Relaxed structures from a DFT study of CoCp(CO)2 adsorbed on Si-terminated CoSi2(111) precovered with 1.3 Co(Cp) per nm²

They can include metastable forms and reference structures, such as a clean host or a free molecule. Learned potentials proposed many of the starting structures, and made any amorphous part.

A slab (C17Co51H15O2Si96), relaxed in rev-vdW-DF2 with the first 72 atoms held:
181
Lattice="13.1029 0 0 -6.5515 11.3475 0 0 0 32.5" pbc="T T F"
Si 4.368 0 6
Si 10.919 0 6
Si 1.092 1.891 6
Si 7.643 1.891 6
Si -2.184 3.783 6
Si 4.368 3.783 6
Si 1.092 5.674 6
Si 7.643 5.674 6
Si -2.184 7.565 6
Si 4.368 7.565 6
Si -5.46 9.456 6
Si 1.092 9.456 6
Co 2.184 0 6.772
Co 8.735 0 6.772
Co -1.092 1.891 6.772
Co 5.46 1.891 6.772
Co 2.184 3.783 6.772
Co 8.735 3.783 6.772
Co -1.092 5.674 6.772
Co 5.459 5.674 6.772
Co -4.368 7.565 6.772
Co 2.184 7.565 6.772
Co -1.092 9.456 6.772
Co 5.459 9.456 6.772
Si 0 0 7.544
Si 6.551 0 7.544
Si 3.276 1.891 7.544
Si 9.827 1.891 7.544
Si 0 3.783 7.544
Si 6.551 3.783 7.544
Si -3.276 5.674 7.544
Si 3.276 5.674 7.544
Si 0 7.565 7.544
Si 6.551 7.565 7.544
Si -3.276 9.456 7.544
Si 3.276 9.456 7.544
Si 2.184 0 9.088
Si 8.735 0 9.088
Si -1.092 1.891 9.088
Si 5.46 1.891 9.088
Si 2.184 3.783 9.088
Si 8.735 3.783 9.088
Si -1.092 5.674 9.088
Si 5.459 5.674 9.088
Si -4.368 7.565 9.088
Si 2.184 7.565 9.088
Si -1.092 9.456 9.088
Si 5.459 9.456 9.088
Co 0 0 9.861
Co 6.551 0 9.861
Co 3.276 1.891 9.861
Co 9.827 1.891 9.861
Co 0 3.783 9.861
Co 6.551 3.783 9.861
Co -3.276 5.674 9.861
Co 3.276 5.674 9.861
Co 0 7.565 9.861
Co 6.551 7.565 9.861
Co -3.276 9.456 9.861
Co 3.276 9.456 9.861
Si 4.368 0 10.633
Si 10.919 0 10.633
Si 1.092 1.891 10.633
Si 7.643 1.891 10.633
Si -2.184 3.783 10.633
Si 4.368 3.783 10.633
Si 1.092 5.674 10.633
Si 7.643 5.674 10.633
Si -2.184 7.565 10.633
Si 4.368 7.565 10.633
Si -5.46 9.456 10.633
Si 1.092 9.456 10.633
Si 13.094 0.009 12.182
Si 3.274 1.893 12.18
Si 9.838 1.888 12.182
Si -0.002 3.78 12.189
Si 6.55 3.792 12.18
Si -3.272 5.673 12.18
Si 3.28 5.674 12.187
Si -0.001 7.569 12.188
Si 6.547 7.552 12.182
Si -3.266 9.46 12.18
Si 3.273 9.453 12.181
Si -0.009 11.337 12.182
Co 1.092 1.889 12.949
Co 7.643 1.888 12.9
Co 4.371 3.78 12.949
Co 10.917 3.782 12.949
Co 1.092 5.675 12.944
Co -2.187 7.568 12.949
Co 7.642 9.455 12.899
Co 4.367 0.003 12.956
Co 7.647 5.674 12.956
Co 4.37 7.567 12.951
Co 1.092 9.459 12.952
Co 4.366 11.344 12.956
Si 2.182 0.001 13.707
Si -1.091 1.892 13.745
Si 5.46 1.894 13.713
Si 2.184 3.783 13.719
Si 8.737 3.78 13.707
Si -1.091 5.674 13.719
Si 5.458 5.674 13.747
Si -4.365 7.567 13.71
Si 2.183 7.564 13.72
Si -1.091 9.455 13.749
Si 5.458 9.454 13.712
Si 2.183 11.345 13.713
Si 7.642 1.887 15.144
Si 7.641 9.454 15.142
Si 4.366 0 15.259
Si 1.097 1.887 15.258
Si 4.364 3.773 15.258
Si 10.912 3.785 15.258
Si 1.091 5.672 15.262
Si 7.645 5.671 15.258
Si -2.189 7.558 15.257
Si 4.364 7.57 15.259
Si 1.099 9.457 15.261
Si 4.365 11.343 15.258
Co 8.713 0.052 16.04
Co 5.516 1.879 16.038
Co 8.697 3.732 16.025
Co 2.19 3.767 16.028
Co -1.108 5.671 16.028
Co 2.189 7.573 16.029
Co 8.697 7.608 16.034
Co 5.516 9.463 16.039
Co -4.391 11.289 16.026
Co -1.086 1.903 16.079
Co 5.442 5.671 16.079
Co -1.084 9.44 16.082
Si -0.013 0.035 16.662
Si 3.279 1.877 16.68
Si 9.863 1.897 16.664
Si 0.011 3.802 16.717
Si 6.526 3.811 16.662
Si 3.253 5.671 16.727
Si 9.813 5.671 16.679
Si 0.011 7.542 16.721
Si 6.525 7.533 16.662
Si -3.237 9.449 16.661
Si 3.28 9.463 16.678
Si -0.012 11.31 16.672
Co 7.64 1.893 17.763
Co 7.64 9.449 17.759
C 7.544 3.128 19.444
H 7.453 4.212 19.444
H -3.733 7.918 19.438
C 7.156 8.323 19.448
H 5.343 9.651 19.44
H 9.139 0.163 19.481
H 0.582 0.344 19.486
C 7.009 0.876 19.478
C 8.435 0.991 19.473
C 6.457 2.196 19.46
C 8.766 2.384 19.451
H 5.4 2.451 19.451
H 9.769 2.805 19.46
H 6.721 7.326 19.473
C -4.551 8.636 19.453
C 6.426 9.554 19.455
C -4.419 10.063 19.46
C -5.733 10.629 19.463
H -3.485 10.619 19.466
H -0.103 11.291 19.522
O 4.845 5.794 21.21
O 3.023 9.538 21.593
C 4.982 6.734 21.875
C 3.897 8.971 22.102
H -5.253 9.193 22.303
Co 5.23 8.153 22.828
C 7.168 8.921 23.103
H 7.596 6.743 23.427
H 6.007 10.799 23.459
C 7.026 7.629 23.696
C 6.197 9.759 23.711
C 6.017 7.692 24.727
C 5.498 9.002 24.729
H 5.697 6.867 25.356
H 4.698 9.378 25.359

A slab (C17Co51H15O2Si96), relaxed in rev-vdW-DF2 with the first 72 atoms held:
181
Lattice="13.1029 0 0 -6.5515 11.3475 0 0 0 32.5" pbc="T T F"
Si 4.368 0 6
Si 10.919 0 6
Si 1.092 1.891 6
Si 7.643 1.891 6
Si -2.184 3.783 6
Si 4.368 3.783 6
Si 1.092 5.674 6
Si 7.643 5.674 6
Si -2.184 7.565 6
Si 4.368 7.565 6
Si -5.46 9.456 6
Si 1.092 9.456 6
Co 2.184 0 6.772
Co 8.735 0 6.772
Co -1.092 1.891 6.772
Co 5.46 1.891 6.772
Co 2.184 3.783 6.772
Co 8.735 3.783 6.772
Co -1.092 5.674 6.772
Co 5.459 5.674 6.772
Co -4.368 7.565 6.772
Co 2.184 7.565 6.772
Co -1.092 9.456 6.772
Co 5.459 9.456 6.772
Si 0 0 7.544
Si 6.551 0 7.544
Si 3.276 1.891 7.544
Si 9.827 1.891 7.544
Si 0 3.783 7.544
Si 6.551 3.783 7.544
Si -3.276 5.674 7.544
Si 3.276 5.674 7.544
Si 0 7.565 7.544
Si 6.551 7.565 7.544
Si -3.276 9.456 7.544
Si 3.276 9.456 7.544
Si 2.184 0 9.088
Si 8.735 0 9.088
Si -1.092 1.891 9.088
Si 5.46 1.891 9.088
Si 2.184 3.783 9.088
Si 8.735 3.783 9.088
Si -1.092 5.674 9.088
Si 5.459 5.674 9.088
Si -4.368 7.565 9.088
Si 2.184 7.565 9.088
Si -1.092 9.456 9.088
Si 5.459 9.456 9.088
Co 0 0 9.861
Co 6.551 0 9.861
Co 3.276 1.891 9.861
Co 9.827 1.891 9.861
Co 0 3.783 9.861
Co 6.551 3.783 9.861
Co -3.276 5.674 9.861
Co 3.276 5.674 9.861
Co 0 7.565 9.861
Co 6.551 7.565 9.861
Co -3.276 9.456 9.861
Co 3.276 9.456 9.861
Si 4.368 0 10.633
Si 10.919 0 10.633
Si 1.092 1.891 10.633
Si 7.643 1.891 10.633
Si -2.184 3.783 10.633
Si 4.368 3.783 10.633
Si 1.092 5.674 10.633
Si 7.643 5.674 10.633
Si -2.184 7.565 10.633
Si 4.368 7.565 10.633
Si -5.46 9.456 10.633
Si 1.092 9.456 10.633
Si 13.094 0.008 12.182
Si 3.273 1.893 12.18
Si 9.838 1.888 12.182
Si -0.002 3.779 12.189
Si 6.549 3.792 12.18
Si -3.273 5.673 12.18
Si 3.28 5.673 12.187
Si -0.002 7.568 12.188
Si 6.547 7.552 12.182
Si -3.266 9.459 12.18
Si 3.273 9.451 12.181
Si -0.009 11.336 12.182
Co 1.092 1.888 12.949
Co 7.643 1.888 12.899
Co 4.371 3.78 12.949
Co 10.917 3.781 12.948
Co 1.093 5.674 12.943
Co -2.187 7.567 12.95
Co 7.642 9.454 12.899
Co 4.366 0.003 12.958
Co 7.646 5.674 12.956
Co 4.37 7.565 12.951
Co 1.091 9.458 12.952
Co 4.365 11.344 12.955
Si 2.181 0 13.708
Si -1.091 1.892 13.744
Si 5.459 1.894 13.713
Si 2.184 3.782 13.718
Si 8.737 3.78 13.706
Si -1.092 5.674 13.718
Si 5.458 5.673 13.748
Si -4.365 7.566 13.713
Si 2.183 7.564 13.719
Si -1.091 9.455 13.749
Si 5.458 9.453 13.71
Si 2.182 11.344 13.712
Si 7.642 1.886 15.143
Si 7.642 9.453 15.143
Si 4.365 0 15.261
Si 1.097 1.886 15.258
Si 4.364 3.773 15.258
Si 10.913 3.784 15.257
Si 1.091 5.671 15.26
Si 7.645 5.671 15.259
Si -2.19 7.557 15.258
Si 4.365 7.57 15.26
Si 1.098 9.457 15.26
Si 4.365 11.342 15.257
Co 8.713 0.05 16.039
Co 5.515 1.879 16.039
Co 8.697 3.732 16.024
Co 2.189 3.766 16.027
Co -1.108 5.67 16.026
Co 2.188 7.572 16.028
Co 8.698 7.607 16.04
Co 5.516 9.463 16.036
Co -4.393 11.289 16.028
Co -1.086 1.903 16.078
Co 5.442 5.671 16.081
Co -1.085 9.44 16.082
Si -0.015 0.036 16.665
Si 3.279 1.878 16.68
Si 9.864 1.896 16.662
Si 0.011 3.801 16.716
Si 6.526 3.81 16.663
Si 3.252 5.67 16.719
Si 9.815 5.669 16.677
Si 0.009 7.542 16.719
Si 6.525 7.535 16.664
Si -3.239 9.449 16.666
Si 3.281 9.462 16.678
Si -0.013 11.31 16.671
Co 7.647 1.887 17.76
Co 7.642 9.45 17.763
C 8.792 2.35 19.449
C 7.583 3.115 19.448
H -4.091 7.599 19.433
H 9.128 0.127 19.454
H 1.081 0.411 19.481
C 7.008 0.873 19.472
C 8.436 0.965 19.462
C 6.48 2.204 19.463
H 5.427 2.473 19.464
H 9.803 2.751 19.462
H 7.516 4.201 19.45
H 6.295 7.583 19.484
C -4.737 8.473 19.457
C 6.933 8.465 19.458
C -4.304 9.837 19.463
C 6.486 9.824 19.463
H -3.272 10.18 19.487
H 5.45 10.156 19.46
C -5.464 10.671 19.465
H -0.122 11.301 19.516
O 12.309 0.865 22.148
H 8.046 7.96 22.244
C -0.055 0.178 22.719
H 5.548 8.617 23.041
O 3.264 0.936 23.055
C 7.772 8.416 23.19
C 2.376 0.22 23.265
Co -5.492 10.485 23.529
C 6.461 8.767 23.612
C -4.439 8.847 24.215
H -3.356 8.765 24.19
C 6.536 9.35 24.934
C -5.21 9.395 25.308
H 5.692 9.71 25.516
H -4.806 9.796 26.232

A slab (C10Co50H10Si96), relaxed in rev-vdW-DF2 with the first 72 atoms held:
166
Lattice="13.1029 0 0 -6.5515 11.3475 0 0 0 30" pbc="T T F"
Si 4.368 0 6
Si 10.919 0 6
Si 1.092 1.891 6
Si 7.643 1.891 6
Si -2.184 3.783 6
Si 4.368 3.783 6
Si 1.092 5.674 6
Si 7.643 5.674 6
Si -2.184 7.565 6
Si 4.368 7.565 6
Si -5.46 9.456 6
Si 1.092 9.456 6
Co 2.184 0 6.772
Co 8.735 0 6.772
Co -1.092 1.891 6.772
Co 5.46 1.891 6.772
Co 2.184 3.783 6.772
Co 8.735 3.783 6.772
Co -1.092 5.674 6.772
Co 5.459 5.674 6.772
Co -4.368 7.565 6.772
Co 2.184 7.565 6.772
Co -1.092 9.456 6.772
Co 5.459 9.456 6.772
Si 0 0 7.544
Si 6.551 0 7.544
Si 3.276 1.891 7.544
Si 9.827 1.891 7.544
Si 0 3.783 7.544
Si 6.551 3.783 7.544
Si -3.276 5.674 7.544
Si 3.276 5.674 7.544
Si 0 7.565 7.544
Si 6.551 7.565 7.544
Si -3.276 9.456 7.544
Si 3.276 9.456 7.544
Si 2.184 0 9.088
Si 8.735 0 9.088
Si -1.092 1.891 9.088
Si 5.46 1.891 9.088
Si 2.184 3.783 9.088
Si 8.735 3.783 9.088
Si -1.092 5.674 9.088
Si 5.459 5.674 9.088
Si -4.368 7.565 9.088
Si 2.184 7.565 9.088
Si -1.092 9.456 9.088
Si 5.459 9.456 9.088
Co 0 0 9.861
Co 6.551 0 9.861
Co 3.276 1.891 9.861
Co 9.827 1.891 9.861
Co 0 3.783 9.861
Co 6.551 3.783 9.861
Co -3.276 5.674 9.861
Co 3.276 5.674 9.861
Co 0 7.565 9.861
Co 6.551 7.565 9.861
Co -3.276 9.456 9.861
Co 3.276 9.456 9.861
Si 4.368 0 10.633
Si 10.919 0 10.633
Si 1.092 1.891 10.633
Si 7.643 1.891 10.633
Si -2.184 3.783 10.633
Si 4.368 3.783 10.633
Si 1.092 5.674 10.633
Si 7.643 5.674 10.633
Si -2.184 7.565 10.633
Si 4.368 7.565 10.633
Si -5.46 9.456 10.633
Si 1.092 9.456 10.633
Si 0.003 0 12.186
Si 6.555 0 12.187
Si 3.279 1.89 12.184
Si 9.83 1.89 12.183
Si -0.009 3.774 12.183
Si 6.542 3.773 12.183
Si -3.272 5.674 12.178
Si 3.28 5.674 12.178
Si -0.007 7.573 12.182
Si 6.544 7.572 12.182
Si -3.271 9.457 12.184
Si 3.28 9.457 12.184
Co 4.37 0.001 12.945
Co 10.921 0.001 12.943
Co 1.092 1.893 12.948
Co 7.644 1.894 12.95
Co 1.091 5.673 12.901
Co 7.642 5.671 12.901
Co -5.457 9.456 12.946
Co 1.095 9.455 12.947
Co 4.366 3.784 12.953
Co 10.916 3.784 12.953
Co -2.184 7.563 12.951
Co 4.366 7.564 12.952
Si 2.189 0 13.72
Si 8.74 0 13.719
Si -1.092 1.888 13.735
Si 5.461 1.889 13.735
Si 2.182 3.781 13.708
Si 8.733 3.781 13.712
Si -1.095 5.674 13.723
Si 5.456 5.674 13.723
Si 2.182 7.565 13.709
Si 8.733 7.565 13.704
Si -1.09 9.459 13.733
Si 5.461 9.46 13.733
Si 1.088 5.672 15.147
Si 7.64 5.671 15.147
Si 1.096 1.888 15.258
Si 7.648 1.889 15.261
Si 4.361 3.776 15.257
Si 10.911 3.775 15.257
Si -2.19 7.568 15.256
Si 4.361 7.568 15.256
Si -5.455 9.456 15.257
Si 1.097 9.454 15.259
Si -2.184 11.346 15.259
Si 4.367 11.346 15.257
Co 2.157 3.835 16.026
Co 8.709 3.836 16.035
Co 2.158 7.505 16.029
Co 8.709 7.507 16.018
Co -4.37 11.344 16.027
Co 2.182 11.344 16.024
Co 5.451 1.886 16.055
Co 12.001 1.885 16.054
Co -1.028 5.671 16.058
Co 5.524 5.672 16.059
Co -1.1 9.457 16.053
Co 5.45 9.458 16.052
Si -3.221 5.675 16.632
Si 3.331 5.67 16.633
Si 3.259 1.897 16.698
Si 9.811 1.895 16.7
Si -0.012 3.742 16.659
Si 6.54 3.745 16.669
Si -0.011 7.599 16.668
Si 6.541 7.602 16.66
Si -3.292 9.446 16.696
Si 3.26 9.448 16.698
Si -6.551 11.346 16.725
Si 0.002 11.346 16.724
Co 1.099 5.668 17.761
Co 7.654 5.676 17.761
H 9.276 4.027 19.435
H 3.187 4.625 19.43
C 2.216 5.115 19.436
C 8.776 6.226 19.433
C 1.974 6.527 19.45
H -3.353 6.711 19.425
C 7.515 6.899 19.449
H 2.728 7.311 19.434
H 0.797 3.372 19.466
H 6.602 3.656 19.526
C 0.95 4.449 19.451
C 7.11 4.617 19.478
C 8.527 4.815 19.45
H -1.143 5.261 19.477
C -0.073 5.449 19.474
C 6.486 5.905 19.476
H 5.417 6.099 19.481
C 0.558 6.733 19.476
H 0.055 7.697 19.522
H 7.367 7.977 19.462
